Relaxed point defects in HgBeTe2 (I-42d)

Each is one defect in a periodic cell, named by the atoms that it adds and removes. Nearby atoms may have rearranged, and its site needn't be the most stable one. Unless it was free, the lattice is the bulk crystal's, which may come from another functional.

Sb in place of one Te atom (Be24Hg24SbTe47, charge -1), relaxed in r2SCAN+rVV10:
96
Lattice="-9.1902 -9.1902 -5.9018 9.1902 -9.1902 -5.9018 6.1268 -6.1268 11.8035" pbc="T T T"
Hg 0.156 -18.282 -11.611
Hg 0.159 -15.421 -9.042
Te 1.528 -19.597 -7.375
Te -4.582 -13.467 -7.379
Te 1.495 -13.441 -7.388
Hg 3.034 -15.279 -5.961
Hg -3.028 -15.342 -5.95
Be 6.128 -12.255 -5.902
Be 0.013 -12.243 -5.895
Hg 3.083 -9.196 -5.896
Te 7.331 -10.702 -4.47
Te 4.924 -19.916 -4.426
Te 1.215 -16.846 -4.438
Te -1.197 -13.794 -4.435
Te 4.912 -13.795 -4.439
Te -4.913 -10.736 -4.426
Te 1.21 -10.703 -4.416
Sb -7.165 -7.657 -4.431
Te -1.227 -7.657 -4.433
Te 4.931 -7.658 -4.436
Hg 3.061 -18.383 -2.966
Be 0.008 -15.322 -2.956
Be 6.124 -15.313 -2.95
Hg -3.056 -12.261 -2.984
Hg 3.075 -12.245 -2.961
Hg 9.168 -12.205 -2.991
Be 6.148 -9.193 -2.95
Hg 3.089 -6.121 -2.97
Be -6.106 -9.199 -2.925
Be -0.006 -9.177 -2.949
Hg -3.092 -6.131 -2.943
Te -1.525 -16.532 -1.476
Te 4.605 -16.544 -1.474
Te 1.539 -14.107 -1.483
Te 7.673 -14.101 -1.494
Te -1.53 -10.403 -1.474
Te 4.597 -10.392 -1.478
Te 1.537 -7.967 -1.484
Te 7.688 -7.969 -1.51
Te -1.533 -4.272 -1.489
Te 4.626 -22.669 -1.445
Te -4.579 -7.99 -1.445
Be 3.086 -21.437 -0.013
Hg 6.101 -18.431 0.031
Be -3.056 -15.314 -0.001
Be 3.066 -15.329 -0.011
Be 9.188 -15.32 -0.004
Hg -0.006 -12.266 0.01
Hg 6.139 -12.247 -0.017
Hg 12.236 -12.245 0.005
Be -3.048 -9.187 0.016
Be 3.067 -9.183 -0.005
Be 9.179 -9.183 -0.015
Hg 0.003 -6.11 -0.004
Be 3.061 -3.064 -0.025
Te 4.269 -19.935 1.514
Te 7.977 -16.863 1.461
Te 1.847 -16.839 1.479
Te -1.847 -13.793 1.486
Te 4.291 -13.796 1.455
Te 10.401 -13.804 1.485
Te 1.859 -10.718 1.466
Te 7.983 -10.722 1.469
Te -1.841 -7.647 1.48
Te 4.279 -7.645 1.469
Te 1.854 -4.582 1.475
Be 3.066 -18.38 2.941
Hg 6.135 -15.336 2.946
Be 3.085 -12.259 2.923
Be 9.189 -12.258 2.947
Hg 6.131 -9.189 2.94
Be 3.065 -6.118 2.949
Be 9.18 -18.382 2.968
Hg -0.024 -15.355 3.01
Hg 12.287 -15.296 2.996
Be -3.077 -12.264 2.961
Hg -0.003 -9.197 2.964
Te 4.596 -17.172 4.429
Te 10.731 -17.173 4.419
Te 1.556 -13.455 4.386
Te 7.659 -13.475 4.425
Te -1.533 -11.045 4.418
Te 4.591 -11.039 4.42
Te 10.724 -11.048 4.418
Te 1.543 -7.338 4.428
Te 4.598 -4.91 4.431
Hg 3.033 -15.316 5.889
Be 6.12 -12.263 5.89
Be 0.023 -12.25 5.865
Hg 3.066 -9.188 5.946
Hg 9.201 -9.201 5.905
Te 1.206 -10.715 7.375
Te 7.336 -10.739 7.363
Te 4.932 -7.65 7.38
Be 6.142 -9.2 8.841
Te 7.626 -8.006 10.337

Sb in place of one Te atom (Be24Hg24SbTe47, charge +1), relaxed in r2SCAN+rVV10:
96
Lattice="-9.1902 -9.1902 -5.9018 9.1902 -9.1902 -5.9018 6.1268 -6.1268 11.8035" pbc="T T T"
Hg 0.084 -15.436 -9.021
Te 1.535 -19.491 -7.419
Te 1.418 -13.469 -7.329
Te -4.597 -13.434 -7.348
Hg 3.037 -21.378 -5.964
Be -0.01 -18.331 -5.91
Hg -3.049 -15.282 -5.886
Hg 3.032 -15.252 -5.887
Be 6.12 -12.251 -5.889
Hg 3.067 -9.225 -5.923
Be -6.092 -12.223 -5.838
Be -0.029 -12.219 -5.849
Te 4.892 -19.899 -4.451
Te 1.204 -16.823 -4.415
Te -1.223 -13.76 -4.384
Te 4.927 -13.769 -4.408
Te -4.887 -10.68 -4.381
Te 1.219 -10.704 -4.403
Te 7.329 -10.722 -4.38
Te -1.196 -7.655 -4.424
Te 4.907 -7.662 -4.448
Sb -6.966 -7.342 -4.352
Hg 3.072 -18.356 -2.966
Be -0.005 -15.303 -2.933
Be 6.151 -15.294 -2.937
Hg -3.057 -12.233 -2.9
Hg 3.068 -12.238 -2.938
Hg 9.233 -12.229 -2.918
Be 0.018 -9.17 -2.93
Be -6.011 -9.09 -2.899
Be 6.12 -9.147 -2.935
Hg -2.976 -6.155 -2.855
Hg 3.102 -6.119 -2.938
Te 4.577 -22.579 -1.487
Te -1.544 -16.505 -1.457
Te 4.617 -16.521 -1.486
Te 1.546 -14.103 -1.474
Te 7.698 -14.098 -1.464
Te 4.605 -10.38 -1.479
Te 1.551 -7.954 -1.468
Te 7.656 -7.926 -1.489
Te -1.503 -4.226 -1.464
Te -1.514 -10.374 -1.45
Te -4.541 -7.943 -1.364
Be 3.038 -21.4 0.031
Hg -0.004 -18.371 -0.022
Hg 6.074 -18.385 0.046
Be -3.065 -15.282 0.015
Be 3.089 -15.31 -0.018
Hg 0.027 -12.236 -0.024
Hg 6.148 -12.231 -0.03
Be 3.088 -9.16 -0.002
Hg 0.026 -6.096 -0.014
Be 9.187 -15.319 0.051
Be -3.02 -9.18 0.053
Te 1.885 -16.864 1.44
Te 4.331 -13.789 1.438
Te -1.844 -13.746 1.449
Te 1.893 -10.713 1.448
Te 4.264 -19.921 1.521
Te 7.984 -16.888 1.484
Te 10.41 -13.747 1.464
Te 7.992 -10.706 1.459
Te -1.827 -7.606 1.473
Te 4.28 -7.63 1.481
Te 1.868 -4.581 1.497
Hg 0.025 -15.298 2.813
Be 3.114 -12.255 2.882
Be -3.077 -12.224 2.891
Hg 0.023 -9.176 2.85
Hg 6.155 -9.158 2.916
Be 9.083 -18.476 2.991
Be 3.067 -18.365 2.974
Hg 6.15 -15.333 2.953
Hg 12.177 -15.304 2.984
Be 9.19 -12.236 2.957
Be 3.079 -6.114 2.977
Te 1.591 -13.486 4.293
Te -1.589 -10.955 4.312
Te 10.695 -17.238 4.402
Te 4.588 -17.142 4.445
Te 7.672 -13.462 4.428
Te 4.647 -11.086 4.409
Te 10.729 -11.022 4.414
Te 1.502 -7.349 4.441
Te 4.583 -4.892 4.451
Be -0.037 -12.269 5.515
Hg 3.332 -9.025 5.658
Hg 3.055 -15.293 5.905
Be 6.169 -12.256 5.94
Te 7.362 -10.699 7.403
Te 4.925 -7.598 7.447
Te 0.935 -11.106 7.513
Be 6.163 -9.162 8.875
Te 7.736 -7.921 10.344
Hg 5.889 -6.261 11.542

Sb in place of one Te atom (Be24Hg24SbTe47, atomic moments summing to 0.6 μB), relaxed in r2SCAN+rVV10:
96
Lattice="-9.1902 -9.1902 -5.9018 9.1902 -9.1902 -5.9018 6.1268 -6.1268 11.8035" pbc="T T T"
Hg 0.035 -18.266 -11.619
Hg 0.072 -15.45 -9.08
Te 1.528 -19.615 -7.366
Te -4.605 -13.46 -7.372
Te 1.512 -13.497 -7.433
Hg -3.048 -15.326 -5.93
Hg 3.049 -15.293 -5.911
Be 0.009 -12.274 -5.926
Be 6.121 -12.27 -5.903
Be -6.129 -12.247 -5.894
Hg 3.064 -9.184 -5.899
Te 4.917 -19.922 -4.425
Te 1.218 -16.852 -4.429
Te -1.19 -13.806 -4.442
Te 4.912 -13.791 -4.418
Te -4.885 -10.743 -4.418
Te 1.215 -10.734 -4.441
Te 7.318 -10.716 -4.434
Sb -7.171 -7.66 -4.443
Te -1.208 -7.661 -4.431
Te 4.919 -7.663 -4.428
Hg 3.07 -18.377 -2.96
Hg -3.029 -12.284 -2.96
Hg 9.18 -12.233 -2.971
Be 0.003 -9.199 -2.956
Hg 3.071 -6.13 -2.96
Be 0.009 -15.327 -2.948
Be 6.127 -15.324 -2.94
Hg 3.062 -12.248 -2.945
Be -6.117 -9.237 -2.938
Be 6.122 -9.195 -2.932
Hg -3.063 -6.145 -2.949
Te 4.603 -22.643 -1.455
Te -1.53 -16.528 -1.473
Te 4.602 -16.539 -1.462
Te 1.538 -14.112 -1.475
Te 7.667 -14.101 -1.479
Te -1.524 -10.407 -1.476
Te 4.586 -10.403 -1.465
Te -4.595 -7.982 -1.458
Te 1.533 -7.981 -1.484
Te 7.672 -7.975 -1.496
Te -1.531 -4.28 -1.471
Be 3.062 -21.434 0.004
Hg 6.106 -18.409 0.032
Be -3.055 -15.31 0.005
Be 3.068 -15.32 0.004
Be 9.198 -15.318 0.001
Hg 0.007 -12.255 -0.001
Hg 12.247 -12.268 0.006
Hg 6.135 -12.248 -0.008
Be -3.05 -9.2 0.009
Be 3.062 -9.181 0.004
Be 9.185 -9.19 -0.005
Hg 0.01 -6.13 -0.003
Te 4.255 -19.921 1.508
Te 1.849 -16.85 1.475
Te 7.98 -16.848 1.469
Te -1.846 -13.784 1.485
Te 4.291 -13.785 1.466
Te 10.412 -13.8 1.501
Te 1.856 -10.716 1.476
Te 7.982 -10.723 1.474
Te -1.85 -7.653 1.475
Te 4.281 -7.647 1.469
Te 1.849 -4.59 1.477
Be 9.184 -18.385 2.945
Hg 6.135 -15.319 2.946
Be 3.09 -12.245 2.938
Hg 0.002 -9.185 2.946
Hg 6.127 -9.185 2.941
Be 3.053 -18.371 2.963
Hg -0.002 -15.33 2.962
Hg 12.272 -15.325 2.986
Be -3.057 -12.254 2.963
Be 9.189 -12.257 2.956
Be 3.07 -6.12 2.952
Te 4.6 -17.169 4.424
Te 10.714 -17.177 4.433
Te 1.552 -13.453 4.393
Te 7.655 -13.462 4.433
Te -1.529 -11.023 4.424
Te 4.607 -11.031 4.429
Te 10.726 -11.042 4.42
Te 1.538 -7.334 4.422
Te 4.603 -4.917 4.431
Hg 3.057 -15.309 5.885
Be 0.031 -12.226 5.869
Be 6.129 -12.241 5.914
Hg 3.084 -9.167 5.903
Hg 9.194 -9.199 5.89
Te 1.239 -10.705 7.373
Te 7.342 -10.705 7.399
Te 4.93 -7.642 7.394
Be 6.126 -9.168 8.884
Te 7.642 -7.935 10.391

Tl in place of one Hg atom (Be12Hg11Te24Tl, charge +1), loosely relaxed in r2SCAN+rVV10:
48
Lattice="3.0634 -9.1902 -5.9018 3.0634 9.1902 -5.9018 9.1902 -3.0634 5.9018" pbc="T T T"
Tl 6.133 -0.004 -11.776
Be 9.191 -0.012 -8.86
Hg 6.19 -3.088 -8.803
Hg 6.068 3.111 -8.789
Te 4.583 -4.909 -7.386
Te 7.678 -1.212 -7.367
Te 4.587 1.207 -7.382
Be 6.125 -6.122 -5.943
Hg 3.066 -3.059 -5.885
Hg 9.196 -3.079 -5.873
Be 6.124 -0.006 -5.92
Be 12.237 -0.01 -5.906
Hg 9.184 3.044 -5.869
Hg 3.061 3.06 -5.892
Te 4.904 -7.621 -4.407
Te 7.319 -4.606 -4.431
Te 13.463 -4.63 -4.405
Te 4.911 -1.525 -4.437
Te 11.035 -1.523 -4.43
Te 7.325 1.519 -4.426
Te 4.915 4.594 -4.443
Be 6.116 -3.061 -2.968
Be 12.243 -3.044 -2.965
Hg 3.098 0.062 -2.992
Be 6.122 3.064 -2.968
Be 12.223 3.06 -2.978
Hg 9.162 6.081 -2.984
Hg 9.19 -6.108 -2.941
Hg 9.177 0.005 -2.943
Te 10.713 -10.413 -1.499
Te 7.659 -7.979 -1.487
Te 4.604 -4.271 -1.47
Te 10.737 -4.274 -1.482
Te 1.544 -1.84 -1.51
Te 7.647 -1.85 -1.488
Te 10.732 1.845 -1.483
Te 4.611 1.853 -1.472
Te 7.648 4.273 -1.477
Be 3.067 -3.069 -0.003
Be 9.187 -3.059 -0.033
Hg 6.137 -0.008 0.005
Be 9.187 3.047 -0.04
Te 10.387 -7.657 1.464
Te 7.981 -4.585 1.452
Te 4.269 -1.532 1.471
Te 10.388 -1.532 1.463
Te 7.975 1.546 1.468
Be 9.2 0.013 2.921

Tl in place of one Hg atom (Be12Hg11Te24Tl, atomic moments summing to 0.6 μB), loosely relaxed in r2SCAN+rVV10:
48
Lattice="3.0634 -9.1902 -5.9018 3.0634 9.1902 -5.9018 9.1902 -3.0634 5.9018" pbc="T T T"
Hg 6.153 -3.065 -8.834
Hg 6.102 3.082 -8.828
Te 4.59 -4.914 -7.377
Te 7.674 -1.201 -7.388
Te 4.587 1.206 -7.385
Be 6.15 -6.103 -5.915
Hg 3.075 -3.061 -5.885
Hg 9.207 -3.043 -5.878
Be 6.131 -0.003 -5.922
Hg 3.053 3.048 -5.885
Hg 9.188 3.047 -5.913
Te 4.988 -7.568 -4.367
Te 13.371 -4.679 -4.353
Te 7.358 -4.574 -4.434
Te 4.921 -1.515 -4.438
Te 11.052 -1.518 -4.426
Te 7.331 1.522 -4.426
Te 4.911 4.591 -4.441
Be 6.14 -9.177 -2.958
Be 6.127 -3.054 -2.969
Hg 3.078 0.039 -2.954
Be 6.118 3.059 -2.967
Hg 9.17 6.12 -2.97
Hg 9.196 -6.113 -2.936
Be 12.22 -3.071 -2.942
Hg 9.191 0.008 -2.942
Te 10.648 -10.325 -1.552
Te 1.627 -1.951 -1.576
Te 7.663 -7.972 -1.472
Te 4.625 -4.286 -1.477
Te 7.65 -1.845 -1.48
Te 4.61 1.852 -1.466
Te 10.731 1.852 -1.472
Te 7.641 4.285 -1.489
Te 10.707 -4.269 -1.445
Be 9.177 -9.182 -0.018
Be 3.082 -3.102 -0.026
Be 9.161 -3.067 0.002
Tl 0.011 -0.02 -0.011
Hg 6.114 -0.028 0.029
Be 9.158 3.052 -0.031
Te 7.95 1.541 1.444
Te 10.398 -7.679 1.452
Te 7.969 -4.598 1.478
Te 4.24 -1.545 1.462
Te 10.375 -1.534 1.484
Be 9.186 -6.154 2.916
Be 9.174 0.036 2.921

Tl in place of one Hg atom (Be24Hg23Te48Tl, charge -1), relaxed in r2SCAN+rVV10:
96
Lattice="-9.1902 -9.1902 -5.9018 9.1902 -9.1902 -5.9018 6.1268 -6.1268 11.8035" pbc="T T T"
Te 2.005 -16.739 -10.245
Hg -0.004 -15.346 -8.904
Te 1.545 -19.582 -7.392
Te -4.524 -13.546 -7.37
Te 1.509 -13.469 -7.385
Hg -2.996 -15.379 -5.914
Hg 3.007 -15.362 -5.924
Be 0.005 -12.252 -5.898
Be 6.053 -12.304 -5.87
Hg -3.079 -9.199 -5.895
Hg 3.07 -9.192 -5.894
Te 4.921 -19.852 -4.471
Te 1.174 -16.87 -4.419
Te 4.844 -13.851 -4.434
Te -1.208 -13.781 -4.418
Te -4.929 -10.734 -4.438
Te 1.214 -10.719 -4.42
Te -1.228 -7.663 -4.431
Te 4.921 -7.653 -4.441
Te 7.131 -10.867 -4.282
Hg 3.055 -18.392 -2.956
Hg -3.068 -12.241 -2.962
Hg 9.191 -12.226 -2.992
Be 0.001 -9.182 -2.954
Hg 3.06 -6.118 -2.981
Be -0.008 -15.312 -2.942
Be 6.113 -15.323 -2.947
Hg 3.07 -12.25 -2.94
Be -6.084 -9.16 -2.937
Be 6.059 -9.218 -2.913
Hg -3.057 -6.093 -2.941
Te 4.438 -22.442 -1.611
Te -1.557 -16.501 -1.469
Te 4.588 -16.539 -1.474
Te 1.531 -14.114 -1.467
Te 7.659 -14.113 -1.492
Te -1.52 -10.4 -1.481
Te -4.555 -7.966 -1.47
Te 1.523 -7.961 -1.478
Te 7.677 -8.027 -1.507
Te -1.537 -4.247 -1.456
Te 4.531 -10.389 -1.42
Be 2.995 -21.372 -0.029
Hg 6.116 -18.385 0.006
Be -3.068 -15.288 0.013
Be 3.058 -15.335 0.005
Be 9.175 -15.31 -0.002
Hg -0.009 -12.264 0.005
Hg 6.113 -12.273 -0.035
Hg 12.241 -12.24 0.017
Be -3.031 -9.153 -0.013
Be 3.018 -9.173 0.038
Be 9.187 -9.215 -0.008
Hg -0.005 -6.108 -0.01
Be 3.134 -3.15 -0.023
Te 4.259 -19.908 1.473
Te 7.976 -16.853 1.47
Te 1.845 -16.841 1.488
Te -1.87 -13.76 1.498
Te 4.265 -13.791 1.469
Te 10.39 -13.787 1.477
Te 1.822 -10.715 1.493
Te 7.954 -10.734 1.457
Te -1.834 -7.645 1.487
Te 4.273 -7.648 1.487
Te 1.859 -4.6 1.476
Hg 6.115 -15.333 2.934
Be 9.171 -12.251 2.94
Be -3.098 -12.183 2.925
Be 3.061 -12.249 2.943
Be 3.062 -18.382 2.952
Be 9.179 -18.378 2.958
Hg -0.019 -15.292 2.995
Hg 12.265 -15.306 2.988
Hg -0.011 -9.186 3
Hg 6.128 -9.188 2.955
Be 3.066 -6.118 2.963
Te 4.59 -17.173 4.431
Te 10.712 -17.174 4.428
Te 7.654 -13.491 4.408
Te 1.542 -13.446 4.432
Te -1.535 -11.047 4.447
Te 4.585 -11.041 4.42
Te 10.64 -10.98 4.43
Te 1.538 -7.324 4.436
Te 4.592 -4.895 4.438
Be 6.11 -12.297 5.864
Be 0.056 -12.198 5.931
Hg 9.137 -9.151 5.939
Hg 3.115 -9.136 5.925
Te 7.305 -10.782 7.331
Te 1.261 -10.656 7.371
Te 4.954 -7.633 7.409
Be 6.152 -9.248 8.823
Te 7.869 -8.225 10.146
Tl 6.112 -6.191 11.711

Ag in place of one Hg atom (AgBe24Hg23Te48, charge -1), relaxed in r2SCAN+rVV10:
96
Lattice="-9.1902 -9.1902 -5.9018 9.1902 -9.1902 -5.9018 6.1268 -6.1268 11.8035" pbc="T T T"
Hg 0.066 -15.366 -8.922
Te 1.525 -19.588 -7.391
Te -4.592 -13.469 -7.379
Te 1.523 -13.469 -7.384
Hg 3.067 -15.314 -5.908
Be 0 -12.261 -5.906
Be 6.127 -12.236 -5.878
Te 7.334 -10.667 -4.479
Te -7.343 -7.712 -4.489
Te 4.917 -19.901 -4.437
Te 1.206 -16.846 -4.43
Te -1.217 -13.789 -4.428
Te 4.912 -13.792 -4.428
Te -4.928 -10.724 -4.432
Te 1.211 -10.721 -4.433
Te -1.22 -7.655 -4.431
Te 4.919 -7.655 -4.437
Hg 3.062 -18.384 -2.958
Be -0.004 -15.317 -2.951
Hg 3.072 -12.254 -2.952
Hg -3.077 -12.249 -2.963
Hg 9.13 -12.197 -3.019
Be -6.138 -9.162 -2.967
Be -0.002 -9.188 -2.957
Be 6.128 -9.214 -2.964
Hg 3.071 -6.123 -2.971
Be 6.122 -15.315 -2.946
Hg -3.066 -6.109 -2.934
Te -1.534 -16.529 -1.471
Te 4.591 -16.533 -1.474
Te 1.53 -14.105 -1.475
Te 7.668 -14.104 -1.488
Te -1.529 -10.402 -1.478
Te 4.584 -10.398 -1.469
Te -4.591 -7.98 -1.481
Te 1.526 -7.972 -1.48
Te 7.668 -7.983 -1.496
Te -1.533 -4.268 -1.465
Te 4.646 -22.659 -1.425
Be 3.08 -21.445 -0.029
Hg 6.119 -18.396 0.011
Be 3.057 -15.325 0.001
Be 9.189 -15.311 -0.002
Hg -0.021 -12.267 0.022
Hg 6.127 -12.261 -0.014
Hg 12.237 -12.237 -0.003
Be -3.063 -9.183 -0.006
Be 3.054 -9.188 -0.001
Be 9.187 -9.19 -0.012
Hg 0.005 -6.114 0.011
Hg 6.137 -6.143 -0.036
Be 3.044 -3.066 -0.027
Te 4.276 -19.927 1.489
Te 7.98 -16.851 1.47
Te 1.845 -16.842 1.483
Te -1.86 -13.791 1.494
Te 4.272 -13.786 1.473
Te 10.402 -13.79 1.48
Te 1.843 -10.716 1.475
Te 7.971 -10.719 1.468
Te -1.853 -7.655 1.479
Te 4.269 -7.652 1.472
Te 1.848 -4.584 1.488
Be 3.062 -18.385 2.944
Be 3.056 -12.254 2.948
Be 9.187 -12.25 2.942
Hg 6.12 -9.188 2.949
Be 9.19 -18.379 2.957
Hg -0.049 -15.373 3.016
Hg 6.133 -15.32 2.95
Hg 12.301 -15.259 3.01
Be -3.096 -12.255 2.961
Hg -0.011 -9.19 2.975
Be 3.059 -6.119 2.951
Te 4.594 -17.171 4.426
Te 10.736 -17.169 4.408
Te 1.523 -13.465 4.412
Te 7.66 -13.466 4.425
Te -1.535 -11.049 4.431
Te 4.584 -11.04 4.426
Te 10.712 -11.038 4.423
Te 1.536 -7.335 4.431
Te 4.591 -4.913 4.433
Hg 3.046 -15.314 5.899
Hg 9.21 -15.328 5.893
Be -0.003 -12.271 5.922
Be 6.122 -12.255 5.894
Hg 3.069 -9.176 5.941
Hg 9.191 -9.197 5.912
Be 6.124 -6.125 5.908
Te 1.207 -10.717 7.377
Te 7.325 -10.728 7.373
Te 4.92 -7.647 7.392
Be 6.147 -9.185 8.865
Te 7.608 -7.982 10.375
Ag 6.123 -6.135 11.794

Cu in place of one Be atom (Be23CuHg24Te48, charge -1), relaxed in r2SCAN+rVV10:
96
Lattice="-9.1902 -9.1902 -5.9018 9.1902 -9.1902 -5.9018 6.1268 -6.1268 11.8035" pbc="T T T"
Te 1.858 -16.851 -10.332
Hg -0.03 -15.333 -8.841
Te 1.589 -19.615 -7.448
Te -4.606 -13.46 -7.394
Te 1.534 -13.485 -7.386
Be -0.002 -12.289 -5.91
Be 6.137 -12.25 -5.909
Hg 3.04 -9.227 -5.897
Hg 9.178 -9.187 -5.875
Hg 3.043 -15.32 -5.829
Te -4.886 -10.738 -4.461
Te 4.884 -7.665 -4.46
Te 4.896 -19.918 -4.418
Te 1.218 -16.809 -4.373
Te -1.216 -13.817 -4.441
Te 4.937 -13.771 -4.428
Te 1.198 -10.761 -4.419
Te 7.327 -10.726 -4.427
Te -1.22 -7.672 -4.417
Hg 3.052 -18.346 -2.958
Hg -3.053 -12.284 -2.968
Be -6.096 -9.22 -2.991
Be -0.007 -9.214 -2.953
Be 6.093 -9.171 -2.981
Hg 3.062 -6.13 -2.959
Be 0.023 -15.299 -2.922
Be 6.135 -15.307 -2.947
Hg 3.086 -12.254 -2.927
Hg 9.219 -12.244 -2.948
Hg -3.085 -6.146 -2.925
Te 4.588 -22.659 -1.474
Te -1.532 -16.534 -1.476
Te 4.612 -16.509 -1.459
Te 7.667 -14.097 -1.488
Te -1.543 -10.413 -1.472
Te 4.615 -10.411 -1.461
Te -4.619 -7.986 -1.462
Te 1.534 -8.001 -1.489
Te 7.602 -7.967 -1.542
Te -1.532 -4.283 -1.482
Te 1.535 -14.086 -1.447
Hg -6.13 -12.245 -0.065
Hg 6.12 -6.155 -0.053
Hg 6.139 -18.376 0.005
Be 3.056 -15.324 0.007
Be 9.191 -15.304 -0.005
Hg -0.002 -12.245 0.018
Be -3.085 -9.204 0
Be 3.077 -9.194 -0.002
Cu 9.187 -9.205 -0.02
Hg -0.006 -6.154 -0.01
Be 3.06 -3.07 -0.019
Hg 6.144 -12.27 0.063
Te 4.261 -19.903 1.449
Te 1.857 -4.619 1.446
Te 1.836 -16.857 1.468
Te 7.991 -16.844 1.475
Te -1.866 -13.786 1.48
Te 4.247 -13.8 1.486
Te 10.399 -13.769 1.466
Te 7.962 -10.78 1.526
Te 1.857 -10.713 1.482
Te -1.865 -7.666 1.473
Te 4.284 -7.671 1.484
Be 3.055 -18.386 2.935
Hg -0.008 -15.322 2.947
Hg 6.12 -15.322 2.94
Hg 12.229 -15.307 2.94
Be -3.078 -12.251 2.949
Hg 6.146 -9.23 2.935
Be 3.069 -6.139 2.938
Be 9.179 -18.391 2.953
Be 3.054 -12.257 2.957
Be 9.153 -12.288 2.978
Hg -0.001 -9.181 2.951
Te 4.606 -17.195 4.409
Te 10.719 -17.186 4.42
Te 1.527 -13.473 4.423
Te 4.573 -11.057 4.446
Te 10.716 -11.055 4.409
Te -1.531 -11.047 4.419
Te 1.533 -7.335 4.43
Te 4.606 -4.944 4.421
Te 7.634 -13.497 4.451
Hg 3.085 -15.331 5.875
Be -0.007 -12.266 5.896
Be 6.108 -12.267 5.911
Be 12.236 -12.252 5.887
Hg 3.048 -9.197 5.913
Hg 9.188 -9.207 5.874
Be 6.132 -6.142 5.899
Te 1.197 -10.734 7.381
Te 7.328 -10.725 7.372
Te 4.907 -7.658 7.381
Be 6.122 -9.193 8.848
Te 7.643 -7.977 10.33

Cu in place of one Be atom (Be23CuHg24Te48, charge +1), relaxed in r2SCAN+rVV10:
96
Lattice="-9.1902 -9.1902 -5.9018 9.1902 -9.1902 -5.9018 6.1268 -6.1268 11.8035" pbc="T T T"
Te 1.837 -16.853 -10.337
Hg -0.003 -15.297 -8.874
Te 1.565 -19.633 -7.432
Te -4.607 -13.459 -7.374
Te 1.533 -13.475 -7.375
Hg 3.052 -15.313 -5.866
Be 0.003 -12.281 -5.884
Be 6.134 -12.256 -5.913
Hg 3.047 -9.228 -5.882
Te 4.891 -19.924 -4.43
Te -1.219 -13.799 -4.416
Te 4.92 -13.768 -4.428
Te 1.211 -10.754 -4.399
Te -4.888 -10.736 -4.438
Te 7.346 -10.731 -4.422
Te -1.223 -7.675 -4.402
Te 4.892 -7.661 -4.427
Te 1.231 -16.791 -4.348
Be 6.119 -15.317 -2.962
Hg 9.212 -12.293 -2.978
Be -6.114 -9.203 -2.987
Be 6.117 -9.198 -2.97
Hg 3.069 -18.395 -2.94
Be 0.002 -15.288 -2.904
Hg -3.062 -12.27 -2.93
Hg 3.077 -12.264 -2.92
Be -0.002 -9.209 -2.935
Hg -3.081 -6.138 -2.931
Hg 3.058 -6.127 -2.93
Te 4.583 -22.661 -1.467
Te -1.53 -16.523 -1.454
Te 4.597 -16.519 -1.472
Te 7.651 -14.102 -1.474
Te -1.538 -10.41 -1.461
Te 4.619 -10.405 -1.453
Te -4.629 -7.983 -1.462
Te 1.541 -8.001 -1.47
Te 7.625 -7.925 -1.519
Te -1.534 -4.286 -1.476
Te 1.53 -14.084 -1.429
Hg 6.137 -18.383 -0.003
Be 3.054 -15.336 0.012
Be 9.188 -15.319 0.002
Hg 6.124 -12.271 0.036
Hg -0.008 -12.234 0.042
Be -3.083 -9.2 0.001
Be 3.077 -9.192 0.016
Cu 9.192 -9.198 0.006
Hg -0.013 -6.157 -0.015
Hg 6.117 -6.124 -0.012
Be 3.057 -3.067 0.009
Hg -0.003 -0.011 -0.008
Te 4.259 -19.896 1.458
Te 1.842 -16.853 1.492
Te 7.974 -16.847 1.477
Te -1.86 -13.786 1.495
Te 4.272 -13.811 1.493
Te 10.396 -13.783 1.48
Te 7.951 -10.774 1.55
Te 1.863 -10.715 1.497
Te -1.861 -7.667 1.477
Te 4.292 -7.667 1.497
Te 1.863 -4.634 1.456
Be 3.056 -18.386 2.958
Be 9.181 -18.387 2.951
Hg -0.012 -15.314 2.969
Hg 6.131 -15.329 2.974
Hg 12.25 -15.316 2.951
Be -3.082 -12.261 2.956
Be 3.064 -12.262 2.957
Be 9.156 -12.305 2.989
Hg 0.007 -9.177 2.965
Hg 6.137 -9.203 2.976
Be 3.074 -6.134 2.961
Te 4.609 -17.196 4.433
Te 10.717 -17.172 4.425
Te 1.533 -13.47 4.439
Te -1.536 -11.038 4.421
Te 10.699 -11.045 4.427
Te 1.537 -7.341 4.44
Te 4.611 -4.941 4.437
Te 7.643 -13.496 4.478
Te 4.585 -11.06 4.453
Hg 3.084 -15.326 5.887
Be -0.008 -12.255 5.899
Be 6.112 -12.264 5.936
Be 12.242 -12.263 5.901
Hg 3.063 -9.191 5.92
Hg 9.177 -9.189 5.916
Be 6.127 -6.135 5.926
Hg 3.051 -3.084 5.863
Te 1.202 -10.728 7.384
Te 7.335 -10.727 7.391
Te 4.913 -7.666 7.393
Be 6.123 -9.197 8.861
Te 7.655 -7.99 10.337
